Relaxed structures from a DFT study of the midpoint of the slip by 1/3[1-100] on (0001) in a random hcp Ru0.833Rh0.167 alloy

They can include metastable forms and reference structures, such as a clean host or a free molecule. Learned potentials proposed many of the starting structures, and made any amorphous part.

The alloy (Rh12Ru60), relaxed in r2SCAN with the slip held at 50% of its length:
72
Lattice="8.1123 -4.6836 0 0 9.3673 0 0.676 0.3903 12.9221" pbc="T T T"
Ru 5.418 -1.559 1.088
Ru 8.12 -1.566 1.078
Ru 1.35 0.782 1.08
Ru 4.066 0.786 1.055
Ru 6.757 0.786 1.083
Ru 2.708 3.117 1.088
Ru 5.413 3.12 1.067
Ru 8.104 3.129 1.08
Ru 1.345 5.455 1.077
Rh 4.052 5.464 1.08
Ru 6.767 5.473 1.07
Rh 2.691 7.805 1.072
Ru 8.112 -3.125 3.205
Rh 4.053 -0.783 3.206
Ru 6.781 -0.787 3.198
Ru 2.694 1.565 3.2
Rh 5.416 1.568 3.214
Ru 8.118 1.558 3.204
Ru 1.351 3.899 3.207
Ru 4.058 3.903 3.209
Ru 6.763 3.913 3.201
Ru 2.694 6.236 3.227
Ru 5.42 6.241 3.208
Ru 1.333 8.591 3.204
Ru 2.7 3.118 5.344
Ru 1.346 5.447 5.345
Ru 4.062 5.449 5.324
Rh 5.419 -1.559 5.37
Ru 8.125 -1.56 5.356
Ru 1.345 0.785 5.355
Ru 4.055 0.8 5.375
Ru 6.767 0.788 5.368
Ru 5.414 3.126 5.36
Ru 8.101 3.122 5.357
Ru 6.763 5.461 5.359
Rh 2.687 7.81 5.357
Ru 8.113 -3.117 7.473
Ru 4.05 -0.775 7.504
Ru 6.764 -0.778 7.489
Ru 2.699 1.556 7.467
Ru 5.412 1.565 7.494
Ru 8.108 1.554 7.484
Ru 1.343 3.896 7.486
Rh 4.065 3.901 7.474
Ru 6.766 3.902 7.484
Rh 2.705 6.244 7.502
Ru 5.411 6.249 7.496
Ru 1.348 8.585 7.484
Ru 5.417 -1.56 9.574
Ru 8.085 -1.552 9.574
Rh 1.341 0.757 9.6
Ru 4.072 0.773 9.58
Ru 6.759 0.781 9.577
Rh 2.704 3.125 9.613
Ru 5.433 3.12 9.606
Ru 8.092 3.11 9.576
Ru 1.343 5.466 9.608
Ru 4.078 5.48 9.622
Ru 6.755 5.471 9.577
Ru 2.7 7.819 9.623
Ru 6.076 -2.746 11.884
Ru 2.004 -0.381 11.888
Rh 4.722 -0.395 11.864
Rh 7.461 -0.387 11.884
Ru 0.687 1.948 11.898
Ru 3.384 1.964 11.912
Ru 6.084 1.978 11.888
Ru 2.042 4.288 11.917
Ru 4.734 4.283 11.885
Ru 7.449 4.288 11.901
Ru 0.673 6.65 11.911
Ru 3.36 6.608 11.859

The alloy (Rh12Ru60), relaxed in r2SCAN with the slip held at 50% of its length:
72
Lattice="8.1123 -4.6836 0 0 9.3673 0 -0.676 -0.3903 12.9208" pbc="T T T"
Rh 7.437 -1.962 1.233
Rh 4.7 -1.945 1.237
Ru 0.673 0.381 1.236
Ru 6.084 0.42 1.24
Ru 7.438 2.74 1.238
Ru 0.698 5.067 1.236
Ru 2.016 7.412 1.249
Ru 3.375 0.403 1.254
Ru 2.051 2.731 1.255
Ru 4.733 2.743 1.26
Ru 6.078 5.047 1.27
Ru 3.389 5.062 1.255
Ru 7.433 -3.509 3.333
Ru 2.027 1.177 3.348
Ru 4.729 1.171 3.348
Ru 3.379 -1.171 3.364
Ru 6.076 -1.168 3.361
Rh 7.437 1.163 3.357
Ru 0.683 3.508 3.35
Ru 3.386 3.517 3.356
Ru 6.08 3.513 3.364
Ru 2.039 5.847 3.352
Ru 4.731 5.857 3.376
Rh 0.677 8.2 3.357
Ru 4.722 -1.949 5.476
Rh 7.432 -1.943 5.48
Rh 0.676 0.386 5.496
Ru 3.382 0.391 5.475
Ru 6.076 0.396 5.474
Ru 2.044 2.745 5.482
Ru 4.731 2.734 5.471
Ru 7.429 2.722 5.514
Ru 0.686 5.076 5.49
Ru 3.384 5.072 5.483
Ru 6.076 5.071 5.491
Ru 2.031 7.4 5.496
Ru 3.362 -1.186 7.62
Rh 6.082 -1.173 7.646
Ru 2.018 1.166 7.616
Rh 4.73 1.189 7.618
Ru 7.444 1.175 7.631
Ru 0.684 3.513 7.634
Ru 3.386 3.527 7.629
Ru 6.089 3.527 7.639
Ru 2.031 5.843 7.64
Ru 4.723 5.851 7.637
Ru 0.676 8.191 7.649
Ru 7.441 -3.518 7.657
Ru 4.726 -1.951 9.753
Ru 7.433 -1.95 9.764
Ru 0.673 0.382 9.766
Rh 3.379 0.384 9.767
Ru 6.088 0.4 9.779
Rh 2.028 2.73 9.753
Ru 4.745 2.747 9.779
Ru 7.434 2.729 9.757
Ru 0.674 5.072 9.762
Ru 3.386 5.08 9.765
Ru 6.085 5.078 9.765
Ru 2.027 7.404 9.77
Ru 0.677 8.189 11.848
Ru 7.469 -3.53 11.86
Ru 3.36 -1.166 11.875
Rh 6.094 -1.153 11.876
Ru 2.022 1.169 11.89
Ru 4.722 1.176 11.876
Ru 7.437 1.185 11.859
Ru 0.687 3.515 11.883
Ru 3.365 3.501 11.874
Ru 6.1 3.505 11.879
Rh 4.739 5.847 11.886
Ru 2.007 5.858 11.873

The alloy (Rh12Ru60), relaxed in r2SCAN with the slip held at 50% of its length:
72
Lattice="8.1123 -4.6836 0 0 9.3673 0 0 -0.7806 12.9224" pbc="T T T"
Ru 6.772 -3.943 1.102
Ru 2.697 -1.557 1.051
Rh 5.387 -1.55 1.121
Ru 1.365 0.752 1.082
Ru 4.035 0.791 1.073
Ru 6.759 0.818 1.071
Rh 0.021 3.136 1.11
Ru 2.716 3.129 1.078
Ru 5.406 3.116 1.058
Ru 8.108 3.112 1.056
Ru 4.045 5.444 1.089
Ru 1.362 5.484 1.062
Ru 8.088 -3.866 3.346
Rh 1.353 7.819 3.348
Ru 4.063 -1.578 3.392
Ru 6.735 -1.575 3.399
Ru 2.73 0.796 3.374
Ru 5.4 0.784 3.368
Rh 8.108 0.764 3.365
Ru 1.385 3.108 3.386
Ru 4.056 3.121 3.39
Ru 6.745 3.139 3.376
Ru 2.726 5.445 3.377
Ru 5.4 5.466 3.397
Ru 5.4 -2.34 5.487
Rh 8.109 -2.333 5.487
Rh 1.351 -0.001 5.49
Ru 4.056 -0.003 5.473
Ru 6.748 0.007 5.466
Ru 2.721 2.345 5.487
Ru 5.413 2.343 5.468
Ru 8.108 2.338 5.499
Ru 1.361 4.685 5.492
Ru 4.058 4.682 5.487
Ru 6.763 4.682 5.485
Ru 2.694 7.012 5.484
Ru 4.034 -1.576 7.599
Rh 6.758 -1.56 7.633
Ru 0.011 0.773 7.644
Ru 2.692 0.776 7.605
Rh 5.402 0.795 7.608
Ru 1.363 3.126 7.613
Ru 4.061 3.132 7.603
Ru 6.77 3.133 7.612
Ru 0.009 5.473 7.605
Ru 2.705 5.458 7.617
Ru 5.401 5.457 7.605
Ru 1.35 7.802 7.628
Ru 5.4 -2.348 9.745
Ru 8.11 -2.344 9.762
Ru 1.337 -0.01 9.776
Rh 4.056 -0.006 9.767
Ru 6.772 0.011 9.768
Rh 2.704 2.346 9.759
Ru 5.422 2.356 9.776
Ru 1.351 4.687 9.763
Ru 4.065 4.691 9.756
Ru 6.761 4.688 9.754
Ru 0.003 7.019 9.761
Ru 2.698 7.014 9.767
Ru 4.043 -1.56 11.892
Rh 6.761 -1.555 11.88
Ru 0.004 0.779 11.904
Ru 2.7 0.782 11.915
Ru 5.406 0.783 11.897
Ru 1.363 3.123 11.897
Ru 4.052 3.118 11.898
Ru 6.77 3.122 11.896
Ru 0.002 5.47 11.883
Ru 2.705 5.461 11.897
Rh 5.411 5.456 11.892
Ru 1.349 7.8 11.885

The alloy (Rh12Ru60), relaxed in r2SCAN with the slip held at 50% of its length:
72
Lattice="8.1123 -4.6836 0 0 9.3673 0 0.676 -0.3903 12.9212" pbc="T T T"
Rh 5.4 -1.556 1.119
Rh 8.119 -1.555 1.104
Ru 1.358 0.773 1.093
Ru 4.044 0.78 1.109
Ru 6.756 0.786 1.102
Ru 2.709 3.123 1.108
Ru 5.412 3.123 1.089
Ru 8.117 3.125 1.086
Ru 1.35 5.468 1.101
Ru 4.059 5.452 1.1
Ru 6.763 5.459 1.103
Ru 2.696 7.804 1.098
Ru 8.101 -3.132 3.199
Rh 1.345 -0.765 3.213
Ru 4.077 -0.787 3.24
Ru 6.775 -0.782 3.24
Ru 2.706 1.575 3.196
Ru 5.39 1.575 3.193
Rh 8.091 1.557 3.218
Ru 1.379 3.908 3.215
Ru 4.061 3.9 3.188
Ru 6.736 3.913 3.197
Ru 2.728 6.228 3.201
Ru 5.401 6.234 3.206
Ru 6.048 -1.964 5.5
Rh 2.043 0.383 5.503
Ru 4.734 0.384 5.505
Ru 7.422 0.422 5.486
Rh 0.664 2.741 5.483
Ru 3.4 2.743 5.513
Ru 6.097 2.746 5.501
Ru 2.034 5.075 5.503
Ru 4.736 5.074 5.506
Ru 7.429 5.069 5.498
Ru 0.687 7.393 5.534
Ru 3.377 7.402 5.515
Ru 4.714 -1.179 7.605
Rh 7.429 -1.167 7.617
Ru 0.681 1.169 7.634
Ru 3.374 1.172 7.597
Rh 6.079 1.185 7.616
Ru 2.031 3.512 7.607
Ru 4.735 3.518 7.605
Ru 7.447 3.521 7.609
Ru 3.381 5.848 7.618
Ru 0.684 5.851 7.611
Ru 6.084 5.851 7.604
Ru 2.029 8.192 7.626
Ru 7.442 -4.29 9.73
Ru 6.078 -1.956 9.729
Ru 2.016 0.38 9.746
Rh 3.38 2.737 9.742
Ru 2.026 5.078 9.739
Ru 4.735 5.079 9.726
Ru 0.679 7.409 9.735
Ru 3.374 7.402 9.742
Rh 4.732 0.383 9.759
Ru 7.449 0.402 9.757
Ru 0.67 2.728 9.751
Ru 6.099 2.751 9.753
Ru 4.707 -1.172 11.893
Rh 7.437 -1.157 11.865
Ru 0.693 1.163 11.89
Ru 3.38 1.171 11.914
Ru 6.081 1.177 11.907
Ru 2.044 3.516 11.887
Ru 4.73 3.505 11.903
Ru 7.449 3.512 11.891
Rh 6.081 5.844 11.878
Ru 0.679 5.866 11.892
Ru 3.372 5.851 11.902
Ru 2.026 8.188 11.89

The alloy (Rh12Ru60), relaxed in r2SCAN with the slip held at 50% of its length:
72
Lattice="8.1123 -4.6836 0 0 9.3673 0 -0.676 0.3903 12.9217" pbc="T T T"
Rh 5.394 -1.559 1.115
Ru 1.355 0.771 1.092
Ru 4.046 0.788 1.101
Ru 6.755 0.801 1.101
Rh 0.008 3.124 1.103
Ru 2.715 3.125 1.102
Ru 5.41 3.128 1.102
Ru 1.357 5.462 1.085
Ru 4.057 5.45 1.113
Ru 6.765 5.453 1.108
Ru 0.002 7.807 1.074
Ru 2.696 7.799 1.083
Ru 5.408 -3.118 3.242
Ru 4.053 -0.781 3.24
Ru 6.757 -0.781 3.239
Ru -0.006 1.565 3.221
Ru 2.704 1.573 3.224
Ru 5.404 1.565 3.217
Ru 1.362 3.898 3.242
Ru 4.06 3.903 3.231
Ru 6.762 3.908 3.235
Rh -0.002 6.241 3.232
Ru 2.715 6.235 3.217
Rh 1.349 8.582 3.218
Ru 5.385 -1.555 5.326
Ru 4.072 0.782 5.311
Ru 6.739 0.789 5.33
Ru 2.729 3.14 5.342
Ru 5.417 3.116 5.316
Ru 1.356 5.474 5.341
Ru 4.053 5.455 5.329
Ru 6.738 5.466 5.336
Ru 2.718 7.788 5.331
Rh 1.371 0.771 5.361
Rh -0.011 3.124 5.361
Ru -0.01 7.802 5.363
Ru 3.348 -0.418 7.616
Rh 6.092 -0.387 7.604
Ru 2.006 1.936 7.624
Ru 7.46 1.949 7.627
Rh 4.724 1.983 7.613
Ru 0.702 4.285 7.636
Ru 3.383 4.327 7.647
Ru 6.087 4.301 7.642
Ru 4.728 6.625 7.632
Ru 7.446 -2.748 7.653
Ru 2.032 6.639 7.653
Ru 0.66 8.981 7.652
Ru 6.087 -3.51 9.73
Ru 4.727 -1.17 9.713
Ru 7.43 -1.17 9.74
Ru 0.67 1.166 9.749
Rh 3.383 1.164 9.746
Ru 6.094 1.178 9.745
Rh 2.033 3.511 9.743
Ru 7.434 3.505 9.736
Ru 0.67 5.852 9.739
Ru 3.385 5.862 9.741
Ru 2.023 8.191 9.744
Ru 4.743 3.525 9.757
Ru 7.451 -2.74 11.858
Ru 3.36 -0.388 11.878
Rh 6.085 -0.377 11.851
Ru 2.027 1.951 11.902
Ru 4.731 1.956 11.882
Ru 7.438 1.956 11.872
Ru 0.689 4.294 11.876
Ru 3.378 4.286 11.881
Ru 6.095 4.29 11.871
Ru 2.022 6.631 11.866
Rh 4.733 6.628 11.869
Ru 0.672 8.974 11.862

The alloy (Rh12Ru60), relaxed in r2SCAN with the slip held at 50% of its length:
72
Lattice="8.1123 -4.6836 0 0 9.3673 0 0 0.7806 12.9211" pbc="T T T"
Rh 5.389 -1.557 1.105
Ru 1.358 0.772 1.067
Ru 4.045 0.786 1.08
Ru 6.752 0.802 1.079
Rh 0.006 3.127 1.089
Ru 2.718 3.123 1.081
Ru 5.408 3.122 1.074
Ru 4.058 5.446 1.088
Ru 6.766 5.45 1.084
Ru 1.356 5.467 1.072
Ru 0.003 7.804 1.062
Ru 2.7 7.806 1.059
Ru 8.108 -3.118 3.203
Ru 4.052 -0.785 3.249
Ru 6.751 -0.779 3.233
Ru 2.709 1.572 3.222
Ru 5.403 1.565 3.225
Rh 8.108 1.551 3.228
Ru 1.371 3.899 3.23
Ru 4.061 3.904 3.231
Ru 6.747 3.909 3.232
Ru 2.715 6.238 3.229
Ru 5.407 6.246 3.239
Rh 1.355 8.587 3.212
Rh 8.109 -1.55 5.349
Ru 4.055 0.779 5.346
Ru 6.759 5.466 5.346
Ru 5.399 -1.558 5.351
Rh 1.353 0.779 5.359
Ru 6.754 0.79 5.355
Ru 2.722 3.124 5.361
Ru 5.407 3.121 5.356
Ru 1.357 5.463 5.366
Ru 4.058 5.461 5.358
Ru -0.001 7.799 5.383
Ru 2.696 7.793 5.367
Ru 5.402 6.231 7.449
Ru 8.102 -3.124 7.483
Ru 4.042 -0.794 7.463
Rh 6.751 -0.789 7.486
Ru 2.698 1.553 7.464
Rh 5.405 1.567 7.473
Ru 1.376 3.894 7.463
Ru 4.057 3.918 7.455
Ru 6.766 3.922 7.451
Ru 2.704 6.238 7.467
Ru 0.02 6.259 7.469
Ru 1.346 8.599 7.47
Ru 5.388 -0.802 9.736
Rh 2.697 3.924 9.749
Ru 6.782 -3.126 9.754
Ru 2.699 -0.799 9.773
Ru 1.329 1.542 9.76
Rh 4.048 1.569 9.753
Ru 6.776 1.568 9.757
Ru 0.014 3.915 9.761
Ru 5.429 3.912 9.77
Ru 8.108 3.89 9.767
Ru 1.355 6.26 9.786
Ru 4.054 6.251 9.765
Rh 6.756 0.009 11.847
Rh 5.408 -2.347 11.868
Ru 1.348 -0.004 11.863
Ru 4.047 0.005 11.862
Ru 0.013 2.342 11.857
Ru 2.699 2.342 11.886
Ru 5.407 2.348 11.881
Ru 8.11 2.346 11.871
Ru 1.36 4.682 11.874
Ru 4.06 4.674 11.878
Ru 6.767 4.68 11.868
Ru 2.705 7.019 11.882

The alloy (Rh12Ru60), relaxed in r2SCAN with the slip held at 50% of its length:
72
Lattice="8.1123 -4.6836 0 0 9.3673 0 0.676 0.3903 12.9226" pbc="T T T"
Rh 5.393 -1.563 1.089
Rh 8.115 -1.56 1.091
Ru 1.358 0.776 1.068
Ru 4.052 0.78 1.082
Ru 6.756 0.796 1.08
Ru 2.714 3.128 1.081
Ru 5.407 3.129 1.072
Ru 8.112 3.122 1.059
Ru 1.35 5.463 1.074
Ru 4.06 5.45 1.079
Ru 6.763 5.459 1.076
Ru 2.703 7.803 1.061
Ru 8.108 -3.122 3.196
Ru 4.056 -0.785 3.226
Ru 6.75 -0.782 3.226
Ru 2.709 1.57 3.196
Ru 5.401 1.57 3.197
Rh 8.11 1.553 3.211
Ru 1.368 3.899 3.218
Ru 4.058 3.905 3.202
Ru 6.75 3.913 3.202
Ru 2.719 6.232 3.2
Ru 5.405 6.248 3.219
Rh 1.355 8.588 3.197
Ru 5.392 -1.56 5.349
Rh 8.11 -1.551 5.344
Ru 4.056 0.782 5.338
Ru 6.745 0.795 5.341
Ru 5.409 3.122 5.342
Rh 1.353 0.773 5.359
Ru 2.723 3.132 5.364
Ru 8.108 3.115 5.383
Ru 1.365 5.467 5.367
Ru 4.061 5.458 5.362
Ru 6.753 5.46 5.354
Ru 2.706 7.79 5.362
Ru 8.12 -3.122 7.501
Ru 4.043 -0.79 7.478
Rh 6.757 -0.777 7.494
Ru 2.694 1.559 7.474
Rh 5.402 1.578 7.488
Ru 8.112 1.559 7.488
Ru 1.356 3.904 7.492
Ru 4.064 3.908 7.491
Ru 6.764 3.91 7.481
Ru 2.71 6.237 7.49
Ru 5.399 6.244 7.473
Ru 1.36 8.583 7.488
Ru 5.402 -1.567 9.582
Ru 8.106 -1.578 9.599
Ru 1.322 0.768 9.594
Rh 4.05 0.764 9.61
Ru 6.77 0.791 9.622
Rh 2.695 3.125 9.601
Ru 8.123 3.113 9.568
Ru 5.441 3.156 9.614
Ru 1.351 5.479 9.585
Ru 4.076 5.48 9.602
Ru 6.756 5.463 9.559
Ru 2.7 7.793 9.59
Rh 6.09 -2.752 11.86
Ru 2.027 -0.394 11.898
Ru 4.701 -0.378 11.888
Rh 7.439 -0.36 11.861
Ru 0.709 1.934 11.885
Ru 3.393 1.959 11.92
Ru 6.081 1.955 11.9
Ru 2.04 4.296 11.902
Ru 4.712 4.275 11.89
Ru 7.451 4.287 11.886
Ru 3.357 6.623 11.903
Ru 0.679 6.651 11.905
